Relaxed point defects in C (Fd-3m)

Each is one defect in a periodic cell, named by the atoms that it adds and removes. Nearby atoms may have rearranged, and its site needn't be the most stable one. Unless it was free, the lattice is the bulk crystal's, which may come from another functional.

One interstitial C atom (C129, charge -1, atomic moments summing to 0.7 μB), loosely relaxed in r2SCAN:
129
Lattice="7.1207 -7.1207 0 7.1207 0 7.1207 0 -7.1207 7.1207" pbc="T T T"
C 0.439 -0.189 0.445
C 4.864 -3.95 1.328
C 3.144 -2.259 1.328
C 1.398 -0.656 1.348
C 6.611 -5.55 1.352
C 5.815 -6.636 2.178
C 4.003 -4.878 2.221
C 2.231 -3.131 2.23
C 7.582 -8.53 2.253
C 6.697 -7.553 3.077
C 4.9 -5.771 3.101
C 8.431 -5.778 3.076
C 3.117 -4.006 3.119
C 6.674 -3.954 3.133
C 1.334 -2.255 3.133
C 4.892 -2.204 3.118
C 3.108 -0.439 3.1
C 7.567 -10.226 4.004
C 9.342 -8.451 3.997
C 5.787 -8.433 3.984
C 4.002 -6.655 4.004
C 7.563 -6.665 3.982
C 2.221 -4.88 4.012
C 5.784 -4.88 3.997
C 4.003 -3.105 4.004
C 6.674 -9.319 4.88
C 4.892 -7.55 4.885
C 8.455 -7.551 4.881
C 3.108 -5.772 4.908
C 6.673 -5.78 4.881
C 10.237 -5.781 4.885
C 1.334 -3.955 4.876
C 4.892 -4.006 4.89
C 8.455 -4.013 4.88
C 6.674 -2.256 4.876
C 3.117 -2.205 4.891
C 4.9 -0.439 4.908
C 7.582 -11.922 5.756
C 5.777 -10.194 5.775
C 9.351 -10.2 5.78
C 11.124 -8.453 5.788
C 3.994 -8.436 5.783
C 7.563 -8.432 5.775
C 5.78 -6.664 5.777
C 9.346 -6.668 5.776
C 2.191 -6.637 5.832
C 4.002 -4.878 5.789
C 7.563 -4.899 5.775
C 5.773 -3.132 5.78
C 6.661 -11.054 6.664
C 4.886 -9.321 6.672
C 8.458 -9.312 6.671
C 3.1 -7.561 6.693
C 10.24 -7.552 6.673
C 6.673 -7.549 6.67
C 4.889 -5.78 6.672
C 8.457 -5.783 6.669
C 12.031 -5.771 6.694
C 1.398 -5.555 6.661
C 3.144 -3.951 6.681
C 6.671 -4.019 6.671
C 10.243 -4.011 6.671
C 4.865 -2.26 6.681
C 8.468 -2.278 6.664
C 6.612 -0.661 6.657
C 7.558 -13.143 7.562
C 5.727 -11.907 7.573
C 9.398 -11.906 7.556
C 4.002 -10.227 7.567
C 7.562 -10.185 7.565
C 11.123 -10.226 7.563
C 2.278 -8.547 7.573
C 12.847 -8.545 7.556
C 5.778 -8.433 7.563
C 9.348 -8.432 7.566
C 3.995 -6.666 7.565
C 7.563 -6.665 7.564
C 11.132 -6.666 7.565
C 5.778 -4.899 7.566
C 9.348 -4.899 7.563
C 7.563 -3.146 7.565
C 12.03 -7.56 8.436
C 3.1 -5.771 8.436
C 8.468 -11.053 8.466
C 6.671 -9.312 8.459
C 10.243 -9.32 8.458
C 4.889 -7.552 8.457
C 8.456 -7.548 8.46
C 6.672 -5.783 8.46
C 10.24 -5.779 8.457
C 4.886 -4.011 8.458
C 8.458 -4.019 8.459
C 6.661 -2.277 8.465
C 9.311 -13.815 9.296
C 11.114 -12.017 9.346
C 5.774 -10.2 9.349
C 4.002 -8.453 9.341
C 11.132 -8.434 9.346
C 7.542 -11.918 9.373
C 12.898 -10.258 9.354
C 9.349 -10.193 9.355
C 7.563 -8.432 9.355
C 5.78 -6.668 9.353
C 9.346 -6.664 9.353
C 7.563 -4.899 9.354
C 10.232 -11.114 10.232
C 8.455 -9.319 10.25
C 12.018 -9.338 10.231
C 6.673 -7.552 10.249
C 10.237 -7.55 10.245
C 4.892 -5.781 10.244
C 8.456 -5.78 10.249
C 6.674 -4.012 10.249
C 11.123 -13.797 11.125
C 9.338 -12.019 11.103
C 12.908 -12.019 11.146
C 7.557 -10.226 11.125
C 11.123 -10.226 11.125
C 5.784 -8.451 11.133
C 9.339 -8.433 11.147
C 7.563 -6.666 11.147
C 12.017 -11.114 12.018
C 10.233 -9.339 12.018
C 8.432 -7.553 12.053
C 6.698 -5.779 12.053
C 11.133 -12.018 12.904
C 9.348 -10.259 12.895
C 7.542 -8.534 12.876
C 12.936 -13.816 12.952

One C vacancy (C279, charge +2), relaxed in r2SCAN:
279
Lattice="0 -7.1207 10.681 -7.1207 -10.681 0 10.681 0 -7.1207" pbc="T T T"
C 9.359 -1.32 -6.669
C 4.89 -7.563 -5.79
C 6.674 -5.785 -5.786
C 8.454 -4.006 -5.786
C 8.452 -0.44 -5.79
C 3.029 -9.26 -5.701
C 2.239 -10.242 -4.911
C 4.011 -8.471 -4.911
C 5.784 -6.677 -4.896
C 7.564 -4.896 -4.894
C 5.785 -3.114 -4.894
C 9.345 -3.115 -4.896
C 7.566 -1.335 -4.896
C 3.119 -11.122 -4.002
C 4.89 -9.352 -4.003
C 1.324 -9.332 -3.994
C 3.102 -7.555 -3.994
C 6.673 -7.567 -4.007
C 4.894 -5.784 -4.006
C 6.675 -4.004 -4.006
C 4.894 -2.224 -4.005
C 8.456 -2.224 -4.007
C 6.675 -0.444 -4.005
C 2.225 -12.016 -3.116
C 0.445 -10.238 -3.115
C 4.004 -10.236 -3.113
C 2.224 -8.454 -3.113
C 5.784 -8.457 -3.118
C 0.445 -6.675 -3.115
C 4.008 -6.675 -3.115
C 7.564 -6.675 -3.116
C 2.227 -4.893 -3.113
C 5.786 -4.894 -3.116
C 4.005 -3.114 -3.115
C 7.566 -3.115 -3.116
C 5.785 -1.336 -3.115
C 3.115 -12.906 -2.226
C -2.225 -11.125 -2.225
C 1.335 -11.126 -2.224
C 4.895 -11.127 -2.222
C -0.446 -9.344 -2.223
C 3.114 -9.345 -2.221
C 1.332 -7.562 -2.219
C 4.894 -7.567 -2.225
C -0.446 -5.785 -2.224
C 3.114 -5.784 -2.223
C 6.674 -5.785 -2.226
C 1.334 -4.004 -2.223
C 4.895 -4.005 -2.225
C 8.455 -4.005 -2.226
C 3.114 -2.223 -2.224
C 6.676 -2.225 -2.226
C 2.224 -13.796 -1.336
C 0.445 -12.017 -1.335
C 4.003 -12.016 -1.334
C -1.335 -10.237 -1.335
C 2.224 -10.236 -1.334
C 5.785 -10.235 -1.335
C -3.114 -8.455 -1.336
C 0.445 -8.456 -1.333
C 4.005 -8.455 -1.334
C 7.563 -8.455 -1.338
C -1.334 -6.676 -1.334
C 2.226 -6.674 -1.333
C 5.785 -6.675 -1.336
C 0.446 -4.896 -1.335
C 4.005 -4.894 -1.335
C 7.566 -4.895 -1.336
C 2.224 -3.112 -1.334
C 5.786 -3.115 -1.336
C 4.003 -1.334 -1.334
C -3.995 -7.555 -0.458
C 3.115 -14.686 -0.446
C 1.335 -12.907 -0.445
C 4.897 -12.905 -0.446
C -4.005 -11.121 -0.44
C -0.444 -11.126 -0.445
C 3.114 -11.126 -0.444
C -2.223 -9.345 -0.445
C 1.335 -9.346 -0.443
C 4.893 -9.346 -0.445
C -0.445 -7.565 -0.443
C 3.114 -7.565 -0.443
C 6.673 -7.567 -0.447
C -2.225 -5.785 -0.446
C 1.334 -5.786 -0.443
C 4.894 -5.785 -0.445
C 8.455 -5.786 -0.447
C -0.447 -4.009 -0.446
C 3.114 -4.005 -0.443
C 6.675 -4.005 -0.445
C 1.33 -2.227 -0.44
C 4.896 -2.225 -0.444
C 0.445 -13.797 0.444
C 4.002 -13.797 0.446
C -1.334 -12.017 0.444
C 2.224 -12.017 0.446
C 5.784 -12.015 0.446
C -3.115 -10.237 0.445
C 0.445 -10.236 0.446
C 4.004 -10.236 0.446
C -1.335 -8.456 0.446
C 2.225 -8.456 0.446
C 5.784 -8.455 0.444
C -3.116 -6.677 0.448
C 0.445 -6.676 0.447
C 4.005 -6.675 0.445
C 7.565 -6.673 0.444
C -1.336 -4.897 0.447
C 2.226 -4.896 0.445
C 5.786 -4.895 0.444
C 9.346 -4.896 0.445
C 0.444 -3.117 0.445
C 4.006 -3.115 0.443
C 2.208 -1.32 0.441
C -4.912 -8.471 0.45
C 1.336 -14.687 1.336
C -3.993 -12.918 1.349
C -0.443 -12.907 1.335
C 3.115 -12.906 1.336
C -2.222 -11.127 1.336
C 1.335 -11.126 1.335
C 4.893 -11.125 1.335
C -4.005 -9.351 1.33
C -0.444 -9.346 1.336
C 3.114 -9.346 1.336
C 6.67 -9.348 1.332
C -2.226 -7.566 1.335
C 1.335 -7.566 1.336
C 4.893 -7.566 1.335
C 8.445 -7.579 1.324
C -0.446 -5.787 1.336
C 3.115 -5.787 1.336
C 6.675 -5.787 1.336
C 10.24 -5.789 1.332
C 1.335 -4.009 1.336
C 4.897 -4.008 1.337
C -0.442 -2.228 1.331
C -5.701 -11.214 1.422
C 4 -15.59 2.239
C -1.334 -13.798 2.223
C 2.225 -13.797 2.225
C -6.681 -12.003 2.211
C -3.113 -12.018 2.226
C 0.446 -12.017 2.224
C 4.004 -12.015 2.225
C -4.912 -10.233 2.21
C -1.334 -10.236 2.225
C 2.225 -10.236 2.225
C 5.783 -10.236 2.226
C -3.118 -8.457 2.224
C 0.445 -8.456 2.226
C 4.004 -8.456 2.225
C 7.562 -8.456 2.225
C -1.336 -6.677 2.226
C 2.225 -6.676 2.225
C 5.784 -6.676 2.224
C 9.359 -6.668 2.24
C 0.444 -4.897 2.226
C 4.006 -4.897 2.224
C 7.567 -4.896 2.224
C 2.226 -3.118 2.226
C 1.331 -16.471 3.119
C -0.444 -14.688 3.116
C 3.119 -14.683 3.119
C -5.772 -12.918 3.125
C -2.219 -12.91 3.118
C 1.336 -12.905 3.116
C 4.895 -12.902 3.115
C -3.994 -11.141 3.127
C -0.443 -11.126 3.115
C 3.114 -11.125 3.115
C 6.673 -11.126 3.114
C 8.444 -9.356 3.102
C -2.226 -9.347 3.114
C 1.335 -9.345 3.115
C 4.893 -9.345 3.115
C -0.445 -7.566 3.115
C 3.114 -7.566 3.115
C 6.671 -7.566 3.115
C -2.227 -5.786 3.115
C 1.334 -5.787 3.115
C 4.895 -5.787 3.115
C -0.445 -4.006 3.114
C 3.118 -4.011 3.118
C -1.336 -15.577 4.004
C 2.239 -15.59 3.998
C -3.116 -13.797 4.004
C 0.445 -13.796 4.002
C 4.004 -13.794 4.006
C -4.895 -12.017 4.007
C -1.334 -12.016 4.004
C 2.224 -12.014 4.005
C 5.785 -12.015 4.007
C -3.116 -10.235 4.004
C 0.445 -10.235 4.004
C 4.004 -10.236 4.006
C 7.565 -10.236 4.008
C -1.336 -8.455 4.004
C 2.225 -8.456 4.005
C 5.784 -8.456 4.006
C 0.444 -6.676 4.005
C 4.005 -6.677 4.005
C 7.563 -6.676 4.005
C -1.337 -4.896 4.004
C 2.224 -4.898 4.005
C 0.442 -3.116 4.004
C -0.448 -16.465 4.896
C -2.225 -14.687 4.895
C 1.326 -14.676 4.909
C -4.003 -12.909 4.899
C -0.445 -12.907 4.897
C 3.114 -12.901 4.897
C -2.224 -11.129 4.896
C 1.334 -11.124 4.896
C 4.895 -11.124 4.896
C -4.008 -9.347 4.894
C -0.446 -9.346 4.893
C 3.115 -9.345 4.895
C 6.674 -9.345 4.895
C -2.227 -7.566 4.893
C 1.334 -7.566 4.894
C 4.894 -7.566 4.896
C -0.446 -5.786 4.893
C 3.115 -5.787 4.894
C 1.336 -4.007 4.895
C -3.116 -15.578 5.784
C 0.443 -15.576 5.786
C -4.898 -13.797 5.785
C -1.336 -13.797 5.784
C 2.225 -13.793 5.787
C -3.115 -12.016 5.786
C 0.445 -12.015 5.785
C 4.005 -12.014 5.787
C -1.334 -10.236 5.784
C 2.226 -10.234 5.786
C 0.444 -8.456 5.784
C 4.004 -8.456 5.786
C -1.337 -6.675 5.783
C 2.225 -6.676 5.784
C 5.785 -6.677 5.786
C 0.443 -4.896 5.784
C -2.225 -16.465 6.674
C -4.003 -14.684 6.671
C -0.449 -14.684 6.679
C -2.225 -12.907 6.675
C 1.333 -12.901 6.68
C -4.007 -11.126 6.675
C -0.447 -11.128 6.674
C 3.114 -11.123 6.676
C -2.23 -9.349 6.669
C 1.333 -9.344 6.675
C -0.447 -7.566 6.671
C 3.114 -7.565 6.675
C 1.335 -5.785 6.672
C -3.116 -17.359 7.566
C -4.896 -15.576 7.563
C -1.336 -15.578 7.566
C -3.116 -13.797 7.566
C -1.335 -12.017 7.565
C -3.116 -10.236 7.566
C 0.447 -10.235 7.566
C -1.337 -8.457 7.562
C 2.224 -8.455 7.568
C 0.443 -6.675 7.563
C -3.995 -16.453 8.444
C -5.772 -14.675 8.445
C -0.46 -9.357 8.443
C -2.221 -14.683 8.454
C -4.004 -12.902 8.453
C -2.229 -11.13 8.452
C 1.329 -7.56 8.453
C -4.895 -13.794 9.346
C -3.116 -12.016 9.348
C -1.337 -10.238 9.345
C -4.913 -17.361 9.361
C 0.449 -8.44 9.361
C -5.703 -16.379 10.151
C -0.533 -7.652 10.15
